Relaxed point defects in CuBaSF (P4/nmm)

Each is one defect in a periodic cell, named by the atoms that it adds and removes. Nearby atoms may have rearranged, and its site needn't be the most stable one. Unless it was free, the lattice is the bulk crystal's, which may come from another functional.

One F vacancy (Ba16Cu16F15S16, charge +1), relaxed in r2SCAN+rVV10:
63
Lattice="-8.1391 -8.1391 0 8.1391 -8.1391 0 0 -8.1391 9.016" pbc="T T T"
Cu -3.033 -13.221 0.03
Cu 3.054 -11.234 0.015
Cu -5.085 -11.137 0.011
Cu 0.994 -9.157 0.03
Cu 5.106 -9.154 0.031
Cu 3.057 -7.122 0.019
Cu 0.992 -5.079 0.028
S -1.023 -13.218 1.295
S 3.052 -13.247 1.307
S -1.01 -9.161 1.296
S 3.052 -9.175 1.283
S 7.116 -9.161 1.296
S -5.087 -9.126 1.306
S -1.011 -5.078 1.295
S 3.051 -5.062 1.277
Ba 0.942 -15.258 2.742
Ba -2.973 -7.119 2.742
Ba -3.064 -15.257 2.88
Ba -7.105 -11.165 2.902
Ba -3.066 -11.165 2.902
Ba 1.033 -11.211 2.902
Ba 5.073 -11.211 2.903
Ba 1.032 -7.118 2.879
F -3.046 -17.298 4.506
F 1.158 -17.15 4.507
F -1.001 -15.259 4.464
F 1.157 -13.364 4.505
F 4.944 -13.363 4.505
F -3.047 -13.216 4.506
F -5.086 -11.172 4.543
F -1.017 -11.189 4.504
F 3.053 -11.202 4.544
F 7.123 -11.188 4.504
F 1.011 -9.159 4.505
F -3.194 -9.013 4.509
F -1.031 -7.12 4.464
F 3.053 -7.118 4.505
F 1.011 -5.078 4.506
Ba -0.995 -17.278 6.108
Ba -5.088 -13.234 6.131
Ba -0.996 -13.237 6.108
Ba 7.097 -13.237 6.107
Ba -1.041 -9.14 6.108
Ba 3.052 -9.14 6.13
Ba 3.05 -17.37 6.269
Ba 3.05 -13.145 6.268
S -3.044 -19.319 7.716
S 1.01 -19.334 7.716
S -7.141 -15.257 7.727
S -3.031 -15.258 7.728
S 1.045 -15.258 7.706
S 5.062 -15.258 7.704
S -3.045 -11.195 7.716
S 1.009 -11.179 7.716
Cu 1.013 -21.344 8.993
Cu -1.016 -19.329 9.007
Cu -3.053 -17.311 8.997
Cu -5.084 -15.253 8.978
Cu -0.966 -15.261 8.982
Cu 7.079 -15.26 8.982
Cu -3.055 -13.203 8.993
Cu -1.016 -11.19 9.007
Cu 1.013 -9.169 8.997

One S vacancy (Ba16Cu16F16S15, charge +2), loosely relaxed in r2SCAN+rVV10:
63
Lattice="-8.1391 -8.1391 0 8.1391 -8.1391 0 0 -8.1391 9.016" pbc="T T T"
Cu 1.019 -13.263 0.004
Cu -7.122 -9.114 0.001
Cu 1.02 -9.614 0.158
Cu -1.475 -7.125 0.16
Cu 3.509 -7.12 0.158
Cu 1.015 -4.621 0.18
S -0.985 -9.127 1.125
S 3.025 -9.126 1.126
S -0.989 -5.119 1.13
S 3.025 -5.116 1.13
S -0.989 -13.256 1.34
S 3.027 -13.255 1.34
S -5.114 -9.125 1.337
S 7.151 -9.126 1.338
Ba 1.018 -7.12 2.749
Ba -3.054 -11.189 2.823
Ba 5.09 -11.192 2.824
Ba -2.989 -15.261 2.957
Ba 1.02 -15.262 2.97
Ba 1.02 -11.249 2.955
Ba -7.118 -11.127 2.962
Ba -3.112 -7.123 2.961
F 1.018 -9.142 4.415
F -1.005 -7.121 4.418
F 3.041 -7.121 4.415
F 1.017 -5.099 4.416
F -3.037 -13.196 4.497
F 5.073 -13.196 4.5
F -5.055 -11.178 4.497
F -1.045 -11.207 4.494
F 3.083 -11.205 4.495
F 7.094 -11.178 4.495
F -3.066 -9.186 4.499
F 5.102 -9.186 4.496
F 1.018 -17.265 4.659
F -0.987 -15.259 4.658
F 3.025 -15.259 4.659
F 1.018 -13.251 4.656
Ba -5.117 -13.251 6.062
Ba 7.152 -13.251 6.064
Ba -0.987 -9.13 6.063
Ba 3.022 -9.13 6.063
Ba -1.07 -17.353 6.196
Ba 3.104 -17.354 6.195
Ba -1.072 -13.169 6.2
Ba 3.107 -13.168 6.199
S 1.019 -19.402 7.622
S -3.116 -15.259 7.612
S 5.156 -15.26 7.614
S 1.018 -11.123 7.626
S -3.05 -19.33 7.744
S -7.12 -15.258 7.705
S -3.053 -11.191 7.742
Cu -0.988 -23.399 9.006
Cu -2.907 -21.384 8.999
Cu -0.991 -19.485 8.988
Cu 3.031 -19.482 8.987
Cu -5.107 -19.178 8.987
Cu -3.196 -17.273 9.002
Cu 5.23 -17.274 9.001
Cu -5.107 -15.259 9.01
Cu -3.193 -13.246 9.005
Cu -0.997 -11.037 8.988

One S vacancy (Ba16Cu16F16S15, charge +1, atomic moments summing to 0.4 μB), loosely relaxed in r2SCAN+rVV10:
63
Lattice="-8.1391 -8.1391 0 8.1391 -8.1391 0 0 -8.1391 9.016" pbc="T T T"
Cu -3.118 -9.121 0.004
Cu 5.152 -9.127 0
Cu -5.089 -7.122 0.002
Cu 1.019 -9.272 0.068
Cu -1.139 -7.12 0.078
Cu 3.18 -7.12 0.083
Cu 1.021 -4.966 0.071
S -0.996 -9.137 1.209
S 3.034 -9.14 1.209
S -0.999 -5.103 1.207
S 3.038 -5.1 1.209
S -1.006 -13.234 1.308
S 3.043 -13.236 1.309
S -5.098 -9.146 1.311
S 7.135 -9.147 1.309
Ba -3.05 -11.19 2.848
Ba 5.089 -11.191 2.848
Ba 1.019 -7.12 2.843
Ba -3.028 -15.261 2.909
Ba 1.017 -15.26 2.912
Ba -7.12 -11.173 2.906
Ba 1.019 -11.211 2.908
Ba -3.07 -7.122 2.914
F -3.048 -13.213 4.498
F 5.083 -13.21 4.498
F -5.071 -11.188 4.497
F -1.028 -11.196 4.497
F 3.068 -11.196 4.498
F 7.111 -11.189 4.496
F -3.057 -9.172 4.498
F 1.018 -9.156 4.478
F 5.091 -9.17 4.498
F -1.015 -7.122 4.48
F 3.054 -7.122 4.476
F 1.018 -5.087 4.479
F 1.017 -17.282 4.568
F -1.001 -15.261 4.573
F 3.036 -15.26 4.569
F 1.017 -13.24 4.573
Ba -5.095 -13.237 6.109
Ba 7.131 -13.236 6.109
Ba -1.008 -9.146 6.109
Ba 3.043 -9.144 6.108
Ba -1.04 -17.319 6.161
Ba 3.073 -17.316 6.161
Ba -1.041 -13.202 6.163
Ba 3.075 -13.205 6.161
S -3.051 -19.325 7.734
S 1.018 -19.324 7.682
S -7.121 -15.258 7.721
S -3.045 -15.261 7.677
S 5.082 -15.261 7.679
S -3.052 -11.189 7.734
S 1.018 -11.197 7.682
Cu -1.011 -23.4 9.014
Cu -2.985 -21.39 9.009
Cu 1.018 -21.371 9.01
Cu -0.99 -19.399 8.996
Cu 3.028 -19.401 8.996
Cu -5.108 -19.258 8.995
Cu -7.121 -17.286 9.007
Cu -3.12 -13.256 9.01
Cu -0.993 -11.119 8.996

One Ba vacancy (Ba15Cu16F16S16, charge -2), loosely relaxed in r2SCAN+rVV10:
63
Lattice="-8.1391 -8.1391 0 8.1391 -8.1391 0 0 -8.1391 9.016" pbc="T T T"
Cu -0.894 -15.258 0.018
Cu 1.016 -13.365 0.046
Cu -3.024 -9.171 0.005
Cu 1.012 -9.22 0.036
Cu 5.058 -9.171 0.003
Cu -7.124 -9.02 0.034
Cu -5.206 -7.117 0.013
Cu -1.083 -7.117 0.023
Cu 3.121 -7.116 0.021
Cu -3.025 -5.069 0.004
Cu 5.062 -5.068 0.003
Cu 1.013 -5.015 0.039
S -1.038 -13.201 1.235
S 3.073 -13.2 1.235
S -5.067 -9.174 1.233
S 7.101 -9.174 1.236
S -1.021 -9.156 1.324
S 3.056 -9.156 1.321
S -1.022 -5.08 1.324
S 3.059 -5.077 1.321
Ba -3.052 -11.189 2.845
Ba 5.089 -11.19 2.845
Ba -2.894 -15.257 2.869
Ba 1.019 -11.347 2.873
Ba -7.121 -11.028 2.875
Ba -3.211 -7.117 2.872
Ba 1.019 -7.119 2.86
F -3.052 -13.205 4.49
F 5.086 -13.204 4.492
F -5.065 -11.191 4.487
F -1.037 -11.19 4.485
F 3.075 -11.19 4.488
F 7.102 -11.191 4.486
F -3.053 -9.174 4.488
F 1.018 -9.189 4.458
F 5.087 -9.173 4.488
F -1.052 -7.119 4.458
F 3.09 -7.119 4.458
F 1.018 -5.049 4.459
F 1.017 -17.382 4.637
F -1.103 -15.258 4.632
F 3.141 -15.258 4.638
F 1.018 -13.135 4.635
Ba -0.993 -17.278 6.131
Ba 3.029 -17.276 6.135
Ba -5.091 -13.224 6.114
Ba -0.994 -13.24 6.134
Ba 3.027 -13.241 6.137
Ba 7.126 -13.223 6.112
Ba -1.014 -9.154 6.111
Ba 3.048 -9.153 6.112
S -7.122 -15.257 7.597
S 1.017 -19.353 7.722
S -3.051 -19.325 7.663
S -3.08 -15.259 7.722
S 5.119 -15.258 7.723
S -3.051 -11.19 7.661
S 1.019 -11.164 7.72
S 1.017 -15.256 7.82
Cu -1.03 -19.303 9.003
Cu 3.074 -19.299 9.004
Cu -1.028 -11.211 9.005
Cu 3.072 -11.211 9.005

One interstitial F atom (Ba16Cu16F17S16, charge -1), relaxed in r2SCAN+rVV10:
65
Lattice="-8.1391 -8.1391 0 8.1391 -8.1391 0 0 -8.1391 9.016" pbc="T T T"
Cu -1.012 -11.149 0.014
Cu -3.015 -9.154 0.027
Cu 0.979 -9.157 0.025
Cu 5.125 -9.157 0.026
Cu -1.018 -7.162 0.017
Cu 7.13 -7.167 0.018
Cu 1.061 -5.086 0.006
Cu 5.044 -5.086 0.003
Cu -1.016 -3.016 0.012
Cu 0.98 -1.017 0.025
S 3.054 -13.229 0.588
S -1.044 -13.225 1.316
S -5.086 -9.188 1.316
S 3.053 -9.127 1.315
S -0.985 -5.087 1.32
S 3.054 -5.089 1.343
S -1.016 -9.157 1.369
S 7.124 -9.161 1.369
Ba -3.047 -15.259 2.91
Ba 1.128 -15.153 2.905
Ba 1.126 -11.302 2.903
Ba 4.988 -11.302 2.903
Ba -7.117 -11.196 2.908
Ba -3.05 -11.197 2.907
Ba 1.02 -7.119 2.91
Ba -3.156 -7.013 2.901
F 3.051 -13.228 3.316
F 1.034 -17.27 4.474
F -5.085 -15.241 4.544
F -0.988 -15.247 4.474
F -7.1 -13.226 4.546
F -3.073 -13.226 4.547
F -5.084 -11.212 4.545
F -0.991 -11.207 4.474
F 7.101 -11.207 4.475
F 1.033 -9.185 4.474
F 5.075 -9.183 4.473
F -3.065 -9.132 4.472
F -1.041 -7.109 4.474
F 3.057 -15.395 4.644
F 5.224 -13.227 4.644
F 3.057 -11.059 4.643
F 0.886 -13.226 4.65
Ba -1.018 -17.294 6.075
Ba 3.057 -13.227 6.055
Ba -1.017 -9.157 6.075
Ba 3.053 -17.34 6.176
Ba -5.089 -13.228 6.243
Ba -1.065 -13.227 6.174
Ba 7.17 -13.228 6.178
Ba 3.055 -9.111 6.175
S -3.05 -19.33 7.74
S 0.947 -19.259 7.665
S -7.194 -15.333 7.662
S -2.978 -15.333 7.663
S 1.015 -15.261 7.739
S 5.092 -15.261 7.74
S 1.019 -11.191 7.736
S -2.98 -11.121 7.664
Cu 0.805 -21.368 8.987
Cu 3.056 -19.118 8.978
Cu -5.084 -15.479 8.969
Cu 3.054 -15.215 9.001
Cu -2.835 -13.228 8.989
Cu 3.054 -11.239 9.005

One interstitial S atom (Ba16Cu16F16S17, charge -2), relaxed in r2SCAN+rVV10:
65
Lattice="-8.1391 -8.1391 0 8.1391 -8.1391 0 0 -8.1391 9.016" pbc="T T T"
Cu 4.81 -9.226 0.045
Cu -2.78 -9.137 0.013
Cu 0.981 -9.134 0.017
Cu -0.985 -7.195 0.041
Cu 2.983 -7.241 0.055
Cu 0.913 -5.293 0.101
Cu -1.274 -3.243 0.077
Cu -4.459 -11.539 0.233
S -7.354 -8.218 0.483
S 2.985 -13.149 1.272
S 2.973 -5.217 1.312
S -0.915 -13.088 1.374
S -4.627 -9.492 1.355
S -0.917 -9.17 1.43
S 2.876 -9.182 1.407
S -1.113 -5.226 1.379
S 6.543 -9.58 1.464
Ba -7.2 -11.007 2.685
Ba -3.026 -15.336 2.751
Ba -3.1 -7.198 2.856
Ba 1.053 -15.118 3.041
Ba 4.841 -11.285 3.007
Ba 1.01 -11.135 3.042
Ba 0.985 -7.084 2.999
Ba -2.878 -11.204 3.057
F -7.135 -13.004 4.294
F -5.023 -15.218 4.446
F 7.054 -11.073 4.391
F -5.092 -11.045 4.382
F 1.021 -17.244 4.507
F -1.058 -15.23 4.478
F -2.979 -13.307 4.451
F 4.93 -13.32 4.539
F -1.1 -7.14 4.517
F 3.077 -15.218 4.596
F -2.956 -9.131 4.645
F 1 -9.108 4.639
F 4.978 -9.131 4.562
F 1.015 -13.149 4.69
F -0.948 -11.137 4.745
F 2.947 -11.139 4.789
Ba -5.059 -13.061 5.943
Ba 7.071 -13.086 5.904
Ba 3.073 -17.256 6.131
Ba -1.047 -17.239 6.071
Ba -1.092 -13.277 6.221
Ba 3.035 -8.983 6.247
Ba 3.029 -13.217 6.35
Ba -0.943 -9.083 6.439
S -7.126 -14.737 7.032
S -2.912 -19.311 7.62
S 1 -19.166 7.58
S 0.993 -15.329 7.677
S -3.19 -11.215 7.663
S -3.041 -15.268 7.791
S 0.767 -11.469 7.797
S 5.104 -15.257 7.876
Cu -0.732 -22.989 8.789
Cu -2.668 -21.351 8.905
Cu 0.918 -21.001 8.908
Cu -5.763 -14.852 8.931
Cu 1.859 -9.991 8.906
Cu 2.963 -19.266 9.009
Cu -0.958 -19.196 8.989
Cu -3.153 -13.236 9.014

One interstitial S atom (Ba16Cu16F16S17, charge -1, atomic moments summing to 0.7 μB), loosely relaxed in r2SCAN+rVV10:
65
Lattice="-8.1391 -8.1391 0 8.1391 -8.1391 0 0 -8.1391 9.016" pbc="T T T"
Cu -2.874 -13.124 0.02
Cu -0.965 -7.185 0.006
Cu 2.967 -7.196 0.029
Cu -4.621 -11.25 0.148
Cu -5.776 -7.185 0.138
Cu 0.951 -5.229 0.055
S 0.19 -16.435 0.854
S -4.77 -9.122 1.232
S 3.028 -13.265 1.26
S 6.452 -9.779 1.312
S 3.057 -5.082 1.261
S -0.94 -13.02 1.372
S 2.883 -9.189 1.366
S -0.947 -9.138 1.407
S -1.051 -5.243 1.377
Ba -2.942 -15.344 2.703
Ba -7.215 -11.052 2.713
Ba -3.008 -7.153 2.911
Ba 4.855 -11.346 3.033
Ba -2.976 -11.14 2.957
Ba 0.998 -11.105 3.006
Ba 1.032 -7.092 2.966
Ba 1.166 -15.022 3.163
F -4.964 -15.239 4.396
F -2.987 -13.268 4.369
F -7.109 -13.068 4.364
F -5.126 -11.087 4.371
F 7.078 -11.136 4.41
F 1.054 -17.244 4.467
F -1.021 -15.223 4.457
F 5.053 -9.151 4.479
F 5.022 -13.316 4.63
F -1.012 -11.107 4.637
F -2.982 -9.128 4.616
F 1.018 -9.099 4.639
F -1.018 -7.135 4.568
F 3.179 -15.206 4.684
F 1.052 -13.052 4.74
F 2.967 -11.156 4.753
Ba -5.036 -13.146 5.961
Ba 7.161 -13.13 6.021
Ba -1.01 -17.257 6.051
Ba 3.066 -17.304 6.141
Ba -1.084 -13.227 6.149
Ba 3.108 -9.014 6.18
Ba 3.073 -13.199 6.379
Ba -0.979 -9.1 6.382
S -7.049 -14.912 7.301
S -2.929 -19.278 7.632
S 1.01 -19.235 7.639
S -3.171 -11.25 7.62
S 1.024 -15.287 7.662
S -2.952 -15.248 7.686
S 0.855 -11.343 7.766
S 5.125 -15.249 7.874
Cu -0.888 -22.913 8.841
Cu -6.503 -17.832 8.927
Cu 1.042 -21.2 8.955
Cu 2.992 -19.36 8.977
Cu -0.941 -19.205 9.014
Cu 0.957 -17.267 9.007
Cu 4.738 -17.344 8.99
Cu -2.795 -17.245 8.987
Cu -3.124 -13.291 8.995
Cu -1.2 -11.539 8.991

One interstitial Ba atom (Ba17Cu16F16S16, charge +2), loosely relaxed in r2SCAN+rVV10:
65
Lattice="-8.1391 -8.1391 0 8.1391 -8.1391 0 0 -8.1391 9.016" pbc="T T T"
Cu -5.098 -11.083 0.037
Cu 3.041 -7.24 0.033
Cu 0.898 -5.104 0.045
Cu -2.953 -13.241 0.055
S 3.044 -13.229 0.498
S -1.025 -9.17 1.181
S 7.112 -9.167 1.183
S 3.042 -5.097 1.203
S -1.033 -13.237 1.405
S -5.092 -9.172 1.409
S 3.047 -9.154 1.405
S -1.016 -5.097 1.409
Ba 0.749 -15.529 2.82
Ba 0.755 -10.949 2.81
Ba 5.335 -10.947 2.803
Ba -2.796 -7.393 2.812
Ba -3.112 -15.22 2.917
Ba -7.074 -11.255 2.919
Ba -3.113 -11.256 2.914
Ba 1.065 -7.08 2.921
Ba 3.048 -13.24 3.231
F -0.986 -19.324 4.52
F 0.984 -17.352 4.533
F -3.043 -17.268 4.524
F -1.073 -15.295 4.532
F 3.042 -15.342 4.457
F 0.945 -13.238 4.463
F 5.14 -13.237 4.471
F -1.068 -11.183 4.524
F 3.042 -11.136 4.455
F -3.041 -9.212 4.528
F 0.989 -9.128 4.528
F -0.981 -7.153 4.528
F -5.093 -15.235 4.557
F -7.092 -13.236 4.558
F -3.097 -13.237 4.556
F -5.093 -11.239 4.558
Ba 3.043 -17.334 6.117
Ba -1.054 -13.236 6.115
Ba 7.141 -13.237 6.118
Ba 3.044 -9.142 6.116
Ba -1.032 -17.311 6.192
Ba -1.027 -9.169 6.192
Ba -5.095 -13.235 6.264
Ba 3.042 -13.234 6.533
S -3.073 -19.351 7.736
S 0.951 -19.284 7.715
S -7.184 -15.325 7.715
S -3.005 -15.326 7.716
S 1.02 -15.258 7.723
S 5.067 -15.257 7.729
S 1.021 -11.213 7.733
S -3.005 -11.146 7.719
Cu 0.762 -21.385 9.011
Cu -1.071 -19.422 8.974
Cu 3.028 -19.08 8.992
Cu -3.136 -17.35 8.983
Cu 5.004 -17.256 8.978
Cu 1.076 -17.249 8.983
Cu -5.103 -15.522 8.997
Cu -0.975 -15.204 8.97
Cu 7.066 -15.204 8.975
Cu -2.809 -13.249 9.012
Cu -0.981 -11.281 8.968
Cu 1.076 -9.216 8.988

One interstitial Ba atom (Ba17Cu16F16S16, charge +1, atomic moments summing to 0.5 μB), loosely relaxed in r2SCAN+rVV10:
65
Lattice="-8.1391 -8.1391 0 8.1391 -8.1391 0 0 -8.1391 9.016" pbc="T T T"
Cu 3.036 -10.938 0.03
Cu -5.1 -7.405 0.024
Cu -2.977 -13.233 0.051
Cu -5.107 -11.132 0.052
Cu 3.035 -7.2 0.055
Cu 0.94 -5.094 0.052
S 3.055 -13.241 0.385
S -1.021 -9.166 1.207
S 7.12 -9.164 1.206
S 3.049 -5.098 1.24
S -1.045 -13.236 1.394
S -5.09 -9.217 1.402
S 3.048 -9.12 1.401
S -0.992 -5.097 1.395
Ba 0.787 -15.508 2.792
Ba 0.787 -10.967 2.79
Ba 5.303 -10.969 2.785
Ba -2.839 -7.366 2.784
Ba -3.098 -15.229 2.904
Ba -7.09 -11.248 2.905
Ba -3.098 -11.25 2.904
Ba 1.049 -7.091 2.905
Ba 3.046 -13.242 3.113
F -1 -19.328 4.52
F -3.052 -17.279 4.521
F 0.992 -17.341 4.525
F -1.056 -15.292 4.525
F -5.095 -15.242 4.547
F 0.983 -13.24 4.513
F 5.102 -13.238 4.511
F -5.095 -11.236 4.549
F -1.054 -11.187 4.522
F -3.051 -9.2 4.518
F 0.994 -9.138 4.525
F -1 -7.149 4.518
F 3.043 -15.271 4.58
F -7.104 -13.239 4.555
F -3.09 -13.239 4.554
F 3.042 -11.209 4.582
Ba 3.042 -17.327 6.124
Ba -1.04 -13.237 6.115
Ba 7.121 -13.238 6.116
Ba 3.042 -9.15 6.124
Ba -1.032 -17.311 6.177
Ba -5.098 -13.238 6.244
Ba -1.03 -9.166 6.175
Ba 3.037 -13.238 6.462
S -3.078 -19.351 7.733
S 0.941 -19.275 7.716
S -7.198 -15.334 7.715
S -2.997 -15.339 7.713
S 1.014 -15.257 7.734
S 5.061 -15.257 7.733
S 1.014 -11.212 7.733
S -3 -11.13 7.714
Cu 0.753 -21.376 9.006
Cu -1.088 -19.406 8.98
Cu -3.117 -17.364 8.987
Cu 1.078 -17.249 8.987
Cu 5.022 -17.246 8.987
Cu -0.979 -15.209 8.974
Cu 7.049 -15.205 8.979
Cu -2.785 -13.236 9.006
Cu -0.979 -11.265 8.974
Cu 1.077 -9.22 8.988

One interstitial Cu atom (Ba16Cu17F16S16, charge +1), loosely relaxed in r2SCAN+rVV10:
65
Lattice="-8.1391 -8.1391 0 8.1391 -8.1391 0 0 -8.1391 9.016" pbc="T T T"
Cu 1.007 -13.318 0.033
Cu 3.049 -11.188 0.015
Cu -0.981 -11.102 0.016
Cu 1.027 -9.163 0.027
Cu -2.955 -9.118 0.03
Cu 5.04 -9.121 0.035
Cu -5.191 -7.137 0.023
Cu -1.026 -7.113 0.016
Cu 3.008 -7.124 0.01
Cu -3.044 -5.084 0.029
Cu 1.003 -5.131 0.021
Cu -0.992 -3.092 0.03
Cu 0.257 -16.042 0.054
Cu 6.378 -6.744 0.095
Cu 1.441 -1.765 0.086
Cu -3.036 -12.89 0.153
Cu -4.708 -11.176 0.16
S -0.986 -13.2 1.32
S 3.044 -13.236 1.314
S 7.108 -9.159 1.273
S -5.047 -9.121 1.329
S 3.049 -9.146 1.331
S -1.009 -5.09 1.334
S 3.056 -5.079 1.282
S -1.001 -9.146 1.356
Ba -3.1 -15.264 2.939
Ba -7.128 -11.23 2.93
Ba 1.035 -11.18 2.917
Ba 5.082 -11.198 2.885
Ba -3.04 -7.1 2.92
Ba 1.021 -7.118 2.931
Ba 1.04 -15.236 2.985
Ba -2.993 -11.139 2.962
F -1.025 -19.315 4.512
F -3.04 -17.303 4.514
F 1.008 -17.311 4.497
F -1.035 -15.269 4.496
F -3.033 -13.211 4.482
F 5.076 -13.207 4.517
F -5.072 -11.169 4.476
F 3.068 -11.196 4.518
F 1.024 -9.155 4.54
F -1.016 -7.113 4.536
F 3.061 -15.264 4.552
F -5.081 -15.238 4.556
F -7.103 -13.213 4.554
F 1.009 -13.214 4.556
F -0.993 -11.194 4.557
F -3.057 -9.132 4.554
Ba -0.999 -17.275 6.147
Ba -5.012 -13.151 6.139
Ba 7.098 -13.205 6.131
Ba 3.073 -9.169 6.135
Ba 3.009 -17.327 6.153
Ba -1.058 -13.271 6.154
Ba 3.06 -13.217 6.166
Ba -1.021 -9.152 6.159
S -6.974 -15.103 7.433
S 4.954 -15.342 7.583
S 0.921 -11.321 7.587
S -2.988 -19.274 7.651
S 0.988 -15.287 7.733
S 1.016 -19.34 7.756
S -3.066 -15.263 7.759
S -3.049 -11.185 7.767

F in place of one S atom (Ba16Cu16F17S15, charge +1), loosely relaxed in r2SCAN+rVV10:
64
Lattice="-8.1391 -8.1391 0 8.1391 -8.1391 0 0 -8.1391 9.016" pbc="T T T"
Cu -0.992 -15.263 0.001
Cu 1.02 -13.261 0.011
Cu -3.157 -9.172 0.002
Cu 5.193 -9.177 0.005
Cu -7.12 -9.123 0.008
Cu -5.108 -7.123 0.003
Cu 1.021 -9.625 0.195
Cu -1.484 -7.126 0.196
Cu 3.521 -7.128 0.193
Cu 1.017 -4.617 0.2
S -0.983 -9.128 1.176
S 3.023 -9.13 1.179
S -0.989 -5.118 1.174
S 3.024 -5.12 1.175
S -1.005 -13.239 1.336
S 3.043 -13.238 1.338
S -5.096 -9.146 1.335
S 7.136 -9.146 1.335
Ba 1.022 -7.124 2.795
Ba 1.018 -15.266 2.924
Ba -3.049 -11.187 2.911
Ba 5.09 -11.191 2.914
Ba -3.011 -15.265 2.957
Ba -7.12 -11.152 2.957
Ba 1.022 -11.228 2.953
Ba -3.091 -7.124 2.959
F -1.02 -19.292 4.542
F -3.011 -17.303 4.542
F 1.02 -17.291 4.537
F -1.01 -15.26 4.534
F 3.047 -15.259 4.538
F -3.011 -13.218 4.54
F 1.02 -13.23 4.539
F 5.046 -13.221 4.544
F -5.079 -11.151 4.544
F -1.02 -11.232 4.542
F 3.06 -11.234 4.545
F -3.093 -9.162 4.546
F 1.018 -9.144 4.458
F -1.002 -7.123 4.454
F 3.04 -7.122 4.455
F 1.019 -5.102 4.457
Ba -5.088 -13.231 6.093
Ba 7.122 -13.231 6.094
Ba -1.016 -9.151 6.095
Ba 3.053 -9.153 6.092
Ba -0.953 -17.229 6.222
Ba 2.988 -17.23 6.223
Ba -0.956 -13.294 6.225
Ba 2.994 -13.291 6.225
F 0.993 -15.265 6.815
S 1.019 -19.403 7.649
S -3.121 -15.262 7.643
S 5.156 -15.265 7.643
S 1.019 -11.121 7.649
S -3.049 -19.33 7.708
S -7.121 -15.259 7.721
S -3.052 -11.191 7.707
Cu -2.944 -21.349 9.014
Cu -1.027 -19.449 9
Cu 3.068 -19.448 8.997
Cu -5.066 -19.22 8.999
Cu -3.163 -13.215 9.013
Cu -1.033 -11.075 8.996

F in place of one Ba atom (Ba15Cu16F17S16, charge -3), relaxed in r2SCAN+rVV10:
64
Lattice="-8.1391 -8.1391 0 8.1391 -8.1391 0 0 -8.1391 9.016" pbc="T T T"
Cu 1.117 -13.029 0.014
Cu 1.01 -9.18 0.033
Cu -1.125 -7.127 0.018
Cu 3.014 -7.129 0.033
Cu 1.01 -5.072 0.034
Cu 1.108 -1.203 0.026
Cu -5.307 -7.123 0.101
Cu 0.239 -15.246 0.589
S -1.12 -12.977 1.01
S 7.018 -9.423 1.008
S 3.083 -13.198 1.275
S -5.054 -9.194 1.275
S 3.01 -9.185 1.348
S 3.012 -5.071 1.349
S -1.029 -9.095 1.36
S -1.031 -5.163 1.362
F 0.025 -15.272 2.494
Ba -2.569 -15.275 2.754
Ba -3.063 -11.179 2.837
Ba 5.074 -11.213 2.842
Ba 0.963 -11.373 2.898
Ba -7.18 -11.017 2.894
Ba -3.215 -7.126 2.903
Ba 1.03 -7.129 2.915
F -3.035 -13.213 4.408
F 5.105 -9.181 4.412
F 3.153 -7.13 4.406
F 5.086 -13.222 4.522
F -5.092 -11.192 4.461
F -1.072 -11.153 4.528
F 3.047 -11.206 4.467
F 7.068 -11.243 4.53
F -3.052 -9.173 4.518
F 0.969 -9.203 4.513
F -1.063 -7.13 4.537
F 0.97 -5.052 4.51
F 3.07 -15.264 4.576
F 0.954 -17.401 4.664
F 0.955 -13.137 4.663
F -1.266 -15.264 4.866
Ba -1.056 -17.315 6.148
Ba 2.998 -17.263 6.092
Ba 2.996 -13.268 6.096
Ba -5.06 -13.244 6.05
Ba -1.053 -13.218 6.147
Ba 3.078 -9.153 6.053
Ba 7.069 -13.243 6.238
Ba -1.068 -9.156 6.24
S -3.125 -19.291 7.623
S 1.022 -19.295 7.645
S -7.082 -15.267 7.56
S -3.127 -11.244 7.615
S 4.954 -15.271 7.688
S 1.025 -11.234 7.652
S -3.13 -15.265 7.755
S 0.953 -15.266 7.79
Cu 3.066 -19.294 8.992
Cu -1.043 -19.077 8.992
Cu -3.048 -17.311 9.013
Cu 4.938 -17.26 8.989
Cu 4.943 -13.291 8.994
Cu -3.051 -13.217 9.011
Cu -1.045 -11.463 8.992
Cu 3.063 -11.238 8.996

F in place of one Ba atom (Ba15Cu16F17S16, charge -2, atomic moments summing to 0.9 μB), loosely relaxed in r2SCAN+rVV10:
64
Lattice="-8.1391 -8.1391 0 8.1391 -8.1391 0 0 -8.1391 9.016" pbc="T T T"
Cu 1.026 -9.17 0.02
Cu -1.109 -7.158 0.025
Cu 3.011 -7.139 0.029
Cu 1.02 -5.084 0.025
Cu 0.988 -1.071 0.021
Cu -5.279 -7.073 0.095
Cu 0.174 -15.095 0.684
S -1.077 -13.035 0.985
S 7.009 -9.424 1.022
S -5.081 -9.188 1.235
S 3.082 -13.193 1.271
S 3.016 -9.186 1.349
S -1.026 -9.144 1.339
S -1.029 -5.187 1.345
S 3.036 -5.085 1.335
F -0.018 -15.28 2.545
Ba -2.643 -15.285 2.788
Ba -3.07 -11.189 2.827
Ba 5.084 -11.234 2.845
Ba 0.973 -11.361 2.929
Ba -7.171 -11.03 2.893
Ba -3.216 -7.136 2.901
Ba 1.03 -7.135 2.917
F -3.041 -13.207 4.405
F 5.091 -9.204 4.419
F 3.143 -7.144 4.423
F 5.089 -13.233 4.518
F 7.074 -11.254 4.52
F -5.085 -11.195 4.457
F -1.078 -11.161 4.513
F 3.058 -11.206 4.483
F -3.054 -9.186 4.496
F 0.977 -9.198 4.533
F -1.06 -7.146 4.526
F 0.98 -5.068 4.51
F 0.958 -17.403 4.648
F 3.076 -15.258 4.566
F 0.961 -13.128 4.674
F -1.311 -15.263 4.874
Ba -5.059 -13.249 6.037
Ba -1.044 -17.317 6.126
Ba 2.999 -17.252 6.068
Ba 3 -13.283 6.095
Ba -1.046 -13.217 6.142
Ba 3.077 -9.154 6.071
Ba 7.08 -13.261 6.204
Ba -1.079 -9.166 6.211
S -3.102 -19.318 7.644
S 1.027 -19.277 7.615
S -7.111 -15.289 7.645
S -3.126 -11.247 7.619
S 4.954 -15.276 7.691
S 1.031 -11.21 7.707
S -3.127 -15.272 7.761
S 0.957 -15.267 7.785
Cu 1.18 -21.08 9.012
Cu 3.08 -19.259 8.989
Cu -1.006 -19.123 8.97
Cu -3.048 -17.321 8.997
Cu 4.946 -17.272 8.984
Cu 4.976 -13.29 8.972
Cu -3.049 -13.223 9.002
Cu -1.046 -11.46 8.998
Cu 3.059 -11.226 9.003
